Relaxed point defects in Ti2Sn3O10 (Cmm2)

Each is one defect in a periodic cell, named by the atoms that it adds and removes. Nearby atoms may have rearranged, and its site needn't be the most stable one. Unless it was free, the lattice is the bulk crystal's, which may come from another functional.

Rh in place of one Ti atom (O80RhSn24Ti15, charge -1), loosely relaxed in r2SCAN:
120
Lattice="6.6335 -6.643 0 -6.6335 -6.643 0 0 0 -15.5516" pbc="T T T"
O -0.001 -12.041 -14.037
Sn -0.001 -9.965 -14.03
O -3.32 -8.719 -14.039
O 3.318 -8.719 -14.039
O -0.001 -7.889 -14.039
Sn -3.321 -6.643 -14.028
Sn 3.32 -6.643 -14.027
O -0.001 -5.397 -14.039
O -3.32 -4.566 -14.039
O 3.319 -4.566 -14.039
Sn -0.001 -3.321 -14.031
O -0.001 -1.245 -14.037
O -1.35 -9.963 -12.499
O 1.348 -9.963 -12.499
O -4.664 -6.642 -12.492
O -1.967 -6.643 -12.501
Ti -0.001 -6.643 -12.523
O 1.966 -6.643 -12.501
O 4.663 -6.643 -12.492
Ti -3.318 -3.321 -12.525
O -1.35 -3.324 -12.499
O 1.349 -3.324 -12.499
Ti 3.316 -3.322 -12.525
Ti 0 0 -12.521
O -0.001 -12.014 -11.009
O -3.317 -8.694 -11.008
O 3.315 -8.694 -11.007
O 0 -7.911 -11.006
O 0 -5.376 -11.006
O -3.317 -4.592 -11.008
O 3.315 -4.592 -11.007
O -0.001 -1.273 -11.01
Sn -0.001 -9.959 -10.934
Sn -3.303 -6.643 -10.93
Sn 3.301 -6.643 -10.931
Sn 0 -3.327 -10.934
Sn -0.002 -6.644 -9.36
Sn -3.318 -3.322 -9.373
Sn 3.316 -3.32 -9.373
Sn 0 -0.002 -9.371
O -1.275 -9.953 -9.332
O 1.273 -9.955 -9.331
O -4.577 -6.643 -9.327
O -2.04 -6.643 -9.322
O 2.038 -6.643 -9.321
O 4.575 -6.643 -9.327
O -1.275 -3.333 -9.332
O 1.274 -3.331 -9.331
O -0.005 -11.936 -7.835
Ti -0.002 -10.023 -7.794
O -3.312 -8.648 -7.771
O 3.311 -8.648 -7.772
O -0.001 -7.967 -7.758
Ti -3.341 -6.643 -7.78
Ti 3.34 -6.643 -7.782
O -0.001 -5.318 -7.76
O -3.313 -4.638 -7.771
O 3.313 -4.638 -7.771
Ti -0.001 -3.268 -7.793
O -0.002 -1.352 -7.833
O -1.327 -9.973 -6.377
O 1.325 -9.974 -6.377
O -4.616 -6.642 -6.383
O -2 -6.643 -6.371
Ti 0 -6.644 -6.36
O 1.998 -6.642 -6.372
O 4.619 -6.644 -6.382
O -1.328 -3.312 -6.377
O 1.327 -3.314 -6.378
Ti 3.316 -9.964 -6.347
Rh -6.63 -6.641 -6.319
Ti 3.316 -3.321 -6.347
Sn -0.002 -9.965 -4.791
O -3.313 -8.696 -4.805
O 3.309 -8.696 -4.804
O 0 -7.916 -4.809
Sn -3.327 -6.644 -4.786
Sn 3.323 -6.643 -4.787
O 0 -5.37 -4.807
O -3.312 -4.59 -4.804
O 3.311 -4.59 -4.804
Sn -0.001 -3.319 -4.796
O -0.007 -11.991 -4.743
O 0 -1.294 -4.745
Sn -3.318 -9.962 -3.171
O 1.291 -9.953 -3.172
O -1.293 -9.95 -3.171
O -4.597 -6.641 -3.161
O -2.026 -6.643 -3.177
Sn -0.003 -6.645 -3.178
O 2.024 -6.642 -3.177
O 4.592 -6.645 -3.161
Sn 6.631 -6.643 -3.165
Sn -3.317 -3.322 -3.171
O -1.291 -3.335 -3.172
O 1.289 -3.335 -3.172
Sn -0.002 -9.961 -1.586
Sn -3.31 -6.643 -1.58
Sn 3.308 -6.643 -1.577
Sn -0.001 -3.323 -1.583
O -0.001 -12.014 -1.514
O -3.317 -8.696 -1.521
O 3.314 -8.697 -1.521
O 0 -7.908 -1.523
O -0.001 -5.376 -1.525
O -3.315 -4.589 -1.521
O 3.315 -4.589 -1.522
O 0 -1.271 -1.514
O -1.347 -9.962 -0.02
O 1.345 -9.963 -0.02
Ti 3.316 -9.964 -0.001
O -4.663 -6.642 -0.019
O -1.971 -6.643 -0.015
Ti -0.001 -6.643 0
O 1.969 -6.642 -0.014
O 4.662 -6.643 -0.018
O -1.348 -3.323 -0.019
O 1.346 -3.323 -0.019
Ti 3.316 -3.321 -0.001
Ti -0.001 0 -0.002

Rh in place of one Ti atom (O80RhSn24Ti15, charge +1, atomic moments summing to 1.9 μB), loosely relaxed in r2SCAN:
120
Lattice="6.6335 -6.643 0 -6.6335 -6.643 0 0 0 -15.5516" pbc="T T T"
O 0.001 -12.043 -14.037
Sn 0.001 -9.964 -14.04
O -3.317 -8.72 -14.037
O 3.319 -8.721 -14.037
O 0.001 -7.885 -14.037
Sn -3.316 -6.643 -14.037
Sn 3.318 -6.643 -14.037
O 0.001 -5.396 -14.038
O -3.315 -4.565 -14.037
O 3.316 -4.565 -14.037
Sn 0.001 -3.321 -14.038
O 0.001 -1.246 -14.038
O -1.349 -9.964 -12.503
O 1.35 -9.964 -12.503
O -4.664 -6.646 -12.495
O -1.968 -6.639 -12.495
Ti 0.001 -6.641 -12.542
O 1.969 -6.639 -12.495
O 4.666 -6.646 -12.495
Ti -3.313 -3.321 -12.543
O -1.349 -3.321 -12.495
O 1.351 -3.321 -12.496
Ti 3.315 -3.321 -12.543
Ti 0.001 0 -12.541
O 0.001 -12.016 -10.996
Sn 0.001 -9.964 -10.96
O -3.305 -8.694 -10.986
O 3.307 -8.694 -10.986
O 0.001 -7.913 -10.997
O 0.001 -5.367 -10.995
O -3.327 -4.59 -10.985
O 3.328 -4.59 -10.985
O 0.001 -1.275 -10.994
Sn -3.315 -6.642 -10.934
Sn 3.318 -6.642 -10.934
Sn 0.002 -3.321 -10.939
Sn 0.002 -6.64 -9.382
Sn -3.306 -3.32 -9.368
Sn 3.307 -3.32 -9.367
Sn 0.002 -0.003 -9.381
O -1.259 -9.963 -9.321
O 1.26 -9.963 -9.321
O -4.587 -6.644 -9.307
O -2.044 -6.641 -9.307
O 2.046 -6.641 -9.307
O 4.589 -6.643 -9.307
O -1.264 -3.321 -9.306
O 1.266 -3.321 -9.306
O 0.001 -11.912 -7.784
Rh 0 -9.967 -7.799
O -3.303 -8.643 -7.76
O 3.306 -8.643 -7.761
O 0.001 -8.014 -7.781
Ti -3.316 -6.642 -7.804
Ti 3.319 -6.642 -7.804
O 0.001 -5.341 -7.759
O -3.328 -4.642 -7.76
O 3.33 -4.641 -7.76
Ti -0.002 -3.328 -7.816
O 0.001 -1.298 -7.758
O -1.304 -9.964 -6.356
O 1.306 -9.964 -6.356
O -4.647 -6.642 -6.382
O -1.984 -6.643 -6.383
O 1.986 -6.643 -6.382
O 4.649 -6.642 -6.382
O -1.315 -3.321 -6.38
O 1.317 -3.321 -6.38
Ti 0.002 -6.618 -6.295
Ti -3.282 -3.32 -6.342
Ti 3.279 -3.32 -6.341
Ti 0.002 -0.038 -6.294
O 0.001 -12.02 -4.808
Sn 0.001 -9.967 -4.762
O -3.304 -8.697 -4.822
O 3.307 -8.697 -4.822
O 0.001 -7.911 -4.809
Sn -3.315 -6.642 -4.797
Sn 3.318 -6.642 -4.797
O 0.001 -5.376 -4.814
O -3.327 -4.587 -4.822
O 3.329 -4.587 -4.821
Sn 0.001 -3.324 -4.79
O 0.001 -1.269 -4.813
Sn 0.001 -13.273 -3.157
Sn -3.316 -9.963 -3.17
O -1.289 -9.964 -3.173
O 1.291 -9.964 -3.173
Sn 0.001 -6.653 -3.157
O -4.606 -6.649 -3.191
O -2.026 -6.636 -3.191
O 2.028 -6.636 -3.191
O 4.608 -6.649 -3.191
Sn -3.315 -3.32 -3.17
O -1.287 -3.321 -3.194
O 1.289 -3.321 -3.194
Sn 0.001 -9.963 -1.571
Sn -3.316 -6.642 -1.586
Sn 3.318 -6.642 -1.586
Sn 0.001 -3.32 -1.586
O 0.001 -12.013 -1.524
O -3.317 -8.694 -1.534
O 3.319 -8.694 -1.534
O 0.001 -7.914 -1.525
O 0.001 -5.372 -1.533
O -3.315 -4.59 -1.535
O 3.316 -4.59 -1.534
O 0.001 -1.269 -1.534
O -1.35 -9.964 -0.02
O 1.352 -9.964 -0.021
O -4.664 -6.643 -0.025
O -1.968 -6.641 -0.025
Ti 0.001 -6.64 -0.001
O 1.969 -6.642 -0.025
O 4.666 -6.643 -0.025
Ti -3.314 -3.321 -0.007
O -1.347 -3.321 -0.026
O 1.349 -3.321 -0.026
Ti 3.315 -3.321 -0.007
Ti 0.001 -0.002 0.001

Rh in place of one Ti atom (O80RhSn24Ti15, atomic moments summing to 1 μB), loosely relaxed in r2SCAN:
120
Lattice="6.6335 -6.643 0 -6.6335 -6.643 0 0 0 -15.5516" pbc="T T T"
Ti -0.001 0 -15.549
O -0.001 -12.041 -14.037
Sn -0.001 -9.964 -14.031
O -3.319 -8.72 -14.036
O 3.317 -8.72 -14.036
O -0.001 -7.887 -14.036
Sn -3.319 -6.643 -14.032
Sn 3.318 -6.643 -14.032
O -0.001 -5.399 -14.037
O -3.319 -4.566 -14.036
O 3.318 -4.566 -14.036
Sn -0.001 -3.321 -14.032
O -0.001 -1.245 -14.036
O -1.35 -9.962 -12.494
O 1.348 -9.962 -12.495
O -4.666 -6.643 -12.496
O -1.968 -6.643 -12.496
Ti -0.001 -6.643 -12.53
O 1.967 -6.643 -12.497
O 4.665 -6.643 -12.496
Ti -3.318 -3.322 -12.529
O -1.349 -3.324 -12.495
O 1.347 -3.324 -12.495
Ti 3.316 -3.321 -12.529
Ti -0.001 0 -12.532
O -0.001 -12.013 -11.003
O -3.316 -8.693 -10.997
O 3.314 -8.693 -10.997
O -0.001 -7.911 -10.995
O -0.001 -5.375 -10.994
O -3.316 -4.593 -10.997
O 3.314 -4.593 -10.996
O -0.001 -1.273 -11.003
Sn -0.001 -9.961 -10.931
Sn -3.316 -6.643 -10.936
Sn 3.314 -6.643 -10.936
Sn -0.001 -3.325 -10.931
Sn -0.001 -6.643 -9.365
Sn -3.318 -3.321 -9.369
Sn 3.316 -3.321 -9.369
Sn -0.001 -0.001 -9.378
O -1.273 -9.959 -9.316
O 1.271 -9.96 -9.316
O -4.581 -6.643 -9.321
O -2.046 -6.643 -9.313
O 2.044 -6.643 -9.313
O 4.579 -6.643 -9.321
O -1.273 -3.326 -9.315
O 1.271 -3.326 -9.315
O -0.001 -11.951 -7.811
Ti -0.001 -9.992 -7.794
O -3.323 -8.638 -7.763
O 3.321 -8.638 -7.763
O -0.001 -7.961 -7.757
Ti -3.314 -6.643 -7.814
Ti 3.313 -6.643 -7.815
O -0.001 -5.324 -7.758
O -3.322 -4.648 -7.763
O 3.321 -4.648 -7.763
Ti -0.001 -3.298 -7.794
O -0.001 -1.334 -7.81
O -1.326 -9.972 -6.379
O 1.324 -9.972 -6.379
O -4.667 -6.642 -6.368
O -2.016 -6.643 -6.377
Ti 0 -6.644 -6.353
O 2.015 -6.643 -6.377
O 4.665 -6.643 -6.368
O -1.326 -3.314 -6.379
O 1.324 -3.315 -6.379
Ti -3.317 -3.321 -6.338
Ti 3.316 -3.321 -6.338
Rh -0.001 0 -6.322
O -0.001 -12.005 -4.776
Sn -0.001 -9.955 -4.796
O -3.316 -8.695 -4.811
O 3.313 -8.695 -4.811
O -0.001 -7.91 -4.813
Sn -3.326 -6.643 -4.784
Sn 3.324 -6.643 -4.784
O -0.001 -5.376 -4.813
O -3.315 -4.591 -4.811
O 3.314 -4.591 -4.811
Sn -0.001 -3.331 -4.796
O 0 -1.282 -4.775
O -1.29 -9.965 -3.183
O 1.287 -9.966 -3.183
O -4.602 -6.642 -3.171
O -2.027 -6.643 -3.182
Sn -0.001 -6.642 -3.173
O 2.025 -6.643 -3.182
O 4.6 -6.643 -3.17
Sn -3.318 -3.322 -3.17
O -1.29 -3.32 -3.183
O 1.287 -3.321 -3.183
Sn 3.316 -3.321 -3.17
Sn -0.001 0 -3.157
Sn -0.001 -9.963 -1.584
Sn -3.312 -6.643 -1.58
Sn 3.31 -6.643 -1.58
Sn -0.001 -3.323 -1.584
O -0.001 -12.015 -1.52
O -3.315 -8.696 -1.527
O 3.312 -8.696 -1.527
O -0.001 -7.911 -1.529
O -0.001 -5.375 -1.528
O -3.314 -4.589 -1.527
O 3.313 -4.589 -1.527
O -0.001 -1.271 -1.52
O -1.347 -9.963 -0.021
O 1.346 -9.964 -0.021
Ti 3.316 -9.964 0
O -4.664 -6.643 -0.021
O -1.969 -6.643 -0.018
Ti -0.001 -6.643 0
O 1.967 -6.643 -0.018
O 4.662 -6.643 -0.021
O -1.348 -3.322 -0.021
O 1.346 -3.323 -0.021
Ti 3.316 -3.321 0
